Relaxed crystal structures

CaMnSiO5 (C2/c), relaxed in PBE0:
{"group": "C2/c", "cell": {"a": 6.481, "b": 8.53, "c": 6.872, "beta": 114.45}, "sites": [["Ca", "4e", 0, 0.1704, 0.25], ["Mn", "4b", 0.5, 0, 0.5], ["Si", "4e", 0, 0.1858, 0.75], ["O", "4e", 0.5, 0.0669, 0.75], ["O", "8f", 0.1911, 0.0666, 0.9114], ["O", "8f", 0.4006, 0.2066, 0.3886]]}

CaPbSiO5 (C2/c), relaxed in r2SCAN:
{"group": "C2/c", "cell": {"a": 6.781, "b": 9.125, "c": 7.285, "beta": 112.45}, "sites": [["Ca", "4e", 0, 0.1543, 0.25], ["Pb", "4b", 0.5, 0, 0.5], ["Si", "4e", 0, 0.182, 0.75], ["O", "4e", 0.5, 0.1004, 0.75], ["O", "8f", 0.1624, 0.0695, 0.9154], ["O", "8f", 0.3783, 0.215, 0.3593]]}

K2PbSi3O9 (P63/m), relaxed in r2SCAN:
{"group": "P6_3/m", "cell": {"a": 6.963, "c": 10.194}, "sites": [["K", "4f", "1/3", "2/3", 0.0527], ["Pb", "2b", 0, 0, 0], ["Si", "6h", 0.3883, 0.2649, 0.25], ["O", "6h", 0.4829, 0.0911, 0.25], ["O", "12i", 0.2631, 0.2524, 0.1152]]}

NaNiSi2O6 (C2/c), relaxed in r2SCAN:
{"group": "C2/c", "cell": {"a": 9.389, "b": 8.489, "c": 5.292, "beta": 105.94}, "sites": [["Na", "4e", 0, 0.2994, 0.25], ["Ni", "4e", 0, 0.9116, 0.25], ["Si", "8f", 0.2938, 0.0913, 0.2374], ["O", "8f", 0.1132, 0.079, 0.148], ["O", "8f", 0.3605, 0.2648, 0.3091], ["O", "8f", 0.3566, 0.0128, 0.0075]]}

Na4Pb2Si3O12 (R-3c), relaxed in r2SCAN:
{"group": "R-3c", "cell": {"a": 9.303, "c": 21.934}, "sites": [["Na", "6b", 0, 0, 0], ["Na", "18e", 0.6281, 0, 0.25], ["Pb", "12c", 0, 0, 0.1475], ["Si", "18e", 0.3011, 0, 0.25], ["O", "36f", 0.1966, 0.9824, 0.1883], ["O", "36f", 0.1822, 0.1672, 0.0815]]}

SrMnSiO5 (C2/c), relaxed in r2SCAN:
{"group": "C2/c", "cell": {"a": 6.606, "b": 8.778, "c": 6.94, "beta": 114.08}, "sites": [["Sr", "4e", 0, 0.1667, 0.25], ["Mn", "4b", 0.5, 0, 0.5], ["Si", "4e", 0, 0.1912, 0.75], ["O", "4e", 0.5, 0.0594, 0.75], ["O", "8f", 0.1929, 0.0766, 0.9088], ["O", "8f", 0.406, 0.2031, 0.3902]]}

SrMnSiO5 (P-1), relaxed in r2SCAN:
{"group": "P-1", "cell": {"a": 5.413, "b": 5.521, "c": 6.943, "alpha": 72.9, "beta": 101.55, "gamma": 73.9}, "sites": [["Sr", "2i", 0.155, 0.1786, 0.2851], ["Mn", "1h", 0.5, 0.5, 0.5], ["Mn", "1e", 0.5, 0.5, 0], ["Si", "2i", 0.1975, 0.1806, 0.7754], ["O", "2i", 0.5197, 0.5976, 0.7295], ["O", "2i", 0.2544, 0.8675, 0.9234], ["O", "2i", 0.8942, 0.2812, 0.6062], ["O", "2i", 0.5914, 0.8065, 0.3642], ["O", "2i", 0.7896, 0.6296, 0.0835]]}

Ca2PbSnSi2O10 (P-1), relaxed in r2SCAN:
{"group": "P-1", "cell": {"a": 5.598, "b": 5.621, "c": 7.266, "alpha": 76.82, "beta": 103.5, "gamma": 73.43}, "sites": [["Ca", "2i", 0.1402, 0.1738, 0.2954], ["Pb", "1h", 0.5, 0.5, 0.5], ["Sn", "1e", 0.5, 0.5, 0], ["Si", "2i", 0.1989, 0.1685, 0.7496], ["O", "2i", 0.6179, 0.5732, 0.7619], ["O", "2i", 0.2366, 0.8849, 0.8979], ["O", "2i", 0.9216, 0.2394, 0.5707], ["O", "2i", 0.5774, 0.8543, 0.3644], ["O", "2i", 0.8049, 0.608, 0.1406]]}

Ca2PbTiSi2O10 (P-1), relaxed in r2SCAN:
{"group": "P-1", "cell": {"a": 5.543, "b": 5.561, "c": 7.185, "alpha": 76.51, "beta": 103.5, "gamma": 73.58}, "sites": [["Ca", "2i", 0.1372, 0.1814, 0.2838], ["Pb", "1h", 0.5, 0.5, 0.5], ["Ti", "1e", 0.5, 0.5, 0], ["Si", "2i", 0.2035, 0.1644, 0.7536], ["O", "2i", 0.6081, 0.568, 0.7698], ["O", "2i", 0.2485, 0.8748, 0.9042], ["O", "2i", 0.9213, 0.237, 0.5754], ["O", "2i", 0.5767, 0.8574, 0.3664], ["O", "2i", 0.7931, 0.6121, 0.1342]]}

Ca2PbSnSi2O10 (P-1), relaxed in r2SCAN:
{"group": "P-1", "cell": {"a": 11.122, "b": 5.657, "c": 7.261, "alpha": 76.14, "beta": 102.74, "gamma": 73.38}, "sites": [["Ca", "2i", 0.8173, 0.1687, 0.2938], ["Ca", "2i", 0.3278, 0.1724, 0.2912], ["Pb", "1g", 0, 0.5, 0.5], ["Pb", "1c", 0, 0.5, 0], ["Sn", "1h", 0.5, 0.5, 0.5], ["Sn", "1e", 0.5, 0.5, 0], ["Si", "2i", 0.8389, 0.1785, 0.7455], ["Si", "2i", 0.3495, 0.1747, 0.7512], ["O", "2i", 0.058, 0.5879, 0.7519], ["O", "2i", 0.5493, 0.5757, 0.7515], ["O", "2i", 0.8553, 0.8983, 0.8954], ["O", "2i", 0.371, 0.8876, 0.8977], ["O", "2i", 0.2111, 0.2396, 0.5737], ["O", "2i", 0.6997, 0.2534, 0.5659], ["O", "2i", 0.0449, 0.8473, 0.3637], ["O", "2i", 0.5395, 0.8321, 0.3676], ["O", "2i", 0.1651, 0.603, 0.1433], ["O", "2i", 0.6549, 0.6095, 0.1332]]}

Ca2PbSnSi2O10 (P21), relaxed in r2SCAN:
{"group": "P2_1", "cell": {"a": 6.479, "b": 8.175, "c": 8.085, "beta": 89.33}, "sites": [["Ca", "2a", 0.7198, 0.08, 0.1553], ["Ca", "2a", 0.2171, 0.3377, 0.3538], ["Pb", "2a", 0.0043, 0.217, 0.7461], ["Sn", "2a", 0.5046, 0.1969, 0.7558], ["Si", "2a", 0.2719, 0.0145, 0.0834], ["Si", "2a", 0.7587, 0.4065, 0.4236], ["O", "2a", 0.2579, 0.1097, 0.9023], ["O", "2a", 0.7269, 0.3031, 0.5991], ["O", "2a", 0.3676, 0.1396, 0.214], ["O", "2a", 0.8605, 0.2863, 0.2893], ["O", "2a", 0.443, 0.8676, 0.064], ["O", "2a", 0.9373, 0.5465, 0.4563], ["O", "2a", 0.0402, 0.9435, 0.1197], ["O", "2a", 0.5355, 0.4893, 0.3826], ["O", "2a", 0.2752, 0.3357, 0.6541], ["O", "2a", 0.7602, 0.0763, 0.8475]]}

CaScSiO4(OH) (P212121), no spin, relaxed in r2SCAN:
{"group": "P2_12_12_1", "cell": {"a": 7.207, "b": 6.061, "c": 8.815}, "sites": [["Ca", "4a", 0.6059, 0.7175, 0.0866], ["Sc", "4a", -0.0155, -0.0025, 0.2574], ["Si", "4a", 0.3747, 0.265, 0.0686], ["O", "4a", 0.1922, 0.2358, 0.1862], ["O", "4a", 0.5371, 0.338, 0.1858], ["O", "4a", 0.3544, 0.4786, 0.9537], ["O", "4a", 0.4038, 0.0315, 0.9768], ["O", "4a", 0.8359, 0.2634, 0.3264], ["H", "4a", 0.7151, 0.2852, 0.2659]]}
